Relaxed structures from a DFT study of the gas-phase reaction Si(CH3)3(N(CH3)2) + Si(O)(OSiH3)3 → Si(CH2)(CH3)2(N(CH3)2) + Si(OH)(OSiH3)3; second reactant: a molecular model of a non-bridging oxygen, surface modeled: silica

They can include metastable forms and fragments. Learned potentials proposed many of the starting structures.

The products' complex (5 C, 24 H, 1 N, 4 O and 5 Si atoms, doublet), relaxed in ωB97X-D3(BJ):
39
pbc="F F F"
C 1.783 -1.945 0.42
H 2.128 -1.456 -0.502
H 1.181 -2.824 0.133
H 2.672 -2.307 0.973
N 0.978 -1.017 1.213
C 0.516 -1.638 2.454
H 1.354 -1.936 3.114
H -0.134 -0.946 3.008
H -0.076 -2.541 2.228
Si 1.588 0.632 1.332
C 0.318 1.654 2.24
H 0.59 2.719 2.171
H -0.68 1.533 1.794
H 0.267 1.392 3.308
C 3.216 0.689 2.254
H 3.984 0.073 1.761
H 3.595 1.723 2.303
H 3.098 0.329 3.289
C 1.843 1.23 -0.395
H -0.533 -0.89 0.363
H 1.321 0.827 -1.27
H 2.519 2.063 -0.619
O -1.422 -0.895 -0.092
Si -1.716 0.16 -1.277
O -0.718 -0.058 -2.554
Si -0.322 -1.367 -3.46
H 0.894 -2.014 -2.9
H -0.037 -0.916 -4.843
H -1.434 -2.352 -3.47
O -3.249 -0.078 -1.754
Si -4.427 -1.117 -1.269
H -4.767 -0.899 0.16
H -5.624 -0.854 -2.105
H -3.994 -2.524 -1.463
O -1.514 1.695 -0.794
Si -0.928 3.13 -1.324
H -0.02 2.942 -2.483
H -0.188 3.781 -0.215
H -2.059 4.004 -1.728
